Relaxed structures from a DFT study of the aqueous cleavage of the Ge-Si bond of GeH(SiH3)(OH)-SiH3 (a cluster model of SiGe) by water; 3 further explicit waters

They can include metastable forms and fragments. Learned potentials proposed many of the starting structures.

The reactants' complex (1 Ge, 16 H, 5 O and 2 Si atoms, singlet), relaxed in B3LYP-D4 in a continuum of water:
24
pbc="F F F"
O 0.393 -1.24 1.15
Ge -0.458 -1.864 -0.359
Si -2.779 -2.148 0.185
Si -0.045 -0.335 -2.166
O -0.927 0.951 2.096
O 2.884 -0.341 0.665
O 2.439 2.166 -0.3
O -0.11 2.888 0.353
H -0.083 -0.451 1.517
H 0.248 -3.215 -0.599
H -3.51 -2.68 -0.995
H -3.362 -0.835 0.564
H -2.933 -3.091 1.323
H -0.714 0.963 -1.9
H -0.595 -0.91 -3.422
H 1.413 -0.107 -2.335
H -1.879 0.825 1.965
H -0.673 1.671 1.462
H 3.366 -0.331 1.506
H 1.981 -0.699 0.885
H 2.551 2.1 -1.26
H 2.622 1.252 0.042
H -0.637 2.807 -0.457
H 0.808 2.625 0.082

The products' complex (1 Ge, 16 H, 5 O and 2 Si atoms, singlet), relaxed in B3LYP-D4 in a continuum of water:
24
pbc="F F F"
O 0.524 -1.643 2.124
Ge -0.651 -1.494 0.722
Si 0.779 -1.371 -1.203
Si -2.991 0.209 -2.198
O -1.628 -0.009 1.012
O 2.837 -0.235 2.01
O 2.296 2.089 0.696
O -0.376 2.275 0.191
H 0.082 -1.747 2.982
H -1.667 -2.639 0.859
H 1.914 -2.304 -0.996
H 1.279 0.014 -1.359
H 0.011 -1.773 -2.405
H -3.524 0.233 -3.584
H -3.894 0.982 -1.312
H -2.909 -1.196 -1.733
H -1.637 0.814 -2.189
H -1.159 0.818 0.728
H 3.451 -0.805 1.524
H 2.003 -0.763 2.089
H 2.511 1.249 1.178
H 2.609 2.8 1.274
H -0.456 2.281 -0.775
H 0.598 2.214 0.366

An intermediate (1 Ge, 16 H, 5 O and 2 Si atoms, singlet), relaxed in B3LYP-D4 in a continuum of water:
24
pbc="F F F"
O 0.862 -0.872 -0.846
Ge -0.34 0.279 -1.536
Si 0.329 2.577 -1.383
Si 2.578 0.913 1.418
O -0.768 0.518 1.994
O -0.26 -3.315 -0.289
O -2.729 -2.241 -0.27
O -1.799 0.12 -0.314
H 1.326 -0.432 -0.073
H -0.904 -0.391 -2.788
H 1.8 2.633 -1.539
H -0.101 3.092 -0.065
H -0.341 3.318 -2.478
H 3.794 0.896 0.504
H 3.252 0.405 2.684
H 2.582 2.398 1.745
H -0.962 1.39 2.373
H 0.199 0.552 1.75
H 0.223 -2.465 -0.438
H 0.026 -3.622 0.585
H -1.869 -2.747 -0.277
H -3.187 -2.488 -1.089
H -1.473 0.306 0.646
H -2.235 -0.824 -0.314

An intermediate (1 Ge, 16 H, 5 O and 2 Si atoms, singlet), relaxed in B3LYP-D4 in a continuum of water:
24
pbc="F F F"
O 1.018 -0.223 -0.936
Ge 0.276 1.312 -1.589
Si 1.22 3.215 -0.474
Si 1.503 0.197 2.248
O -0.349 -2.957 1.606
O -0.371 -2.333 -0.917
O -2.61 -1.266 -1.554
O -1.525 1.197 -1.258
H 1.247 -0.093 0.056
H 0.345 1.151 -3.111
H 0.512 3.42 0.811
H 1.034 4.404 -1.344
H 2.664 2.973 -0.252
H 0.992 -1.022 3.029
H 0.721 1.24 3.034
H 2.828 0.33 2.988
H -1.231 -2.977 2.012
H 0.127 -2.241 2.077
H 0.232 -1.481 -0.961
H -0.404 -2.599 0.066
H -1.306 -1.998 -1.184
H -2.873 -1.41 -2.477
H -1.759 1.487 -0.362
H -2.292 -0.325 -1.508
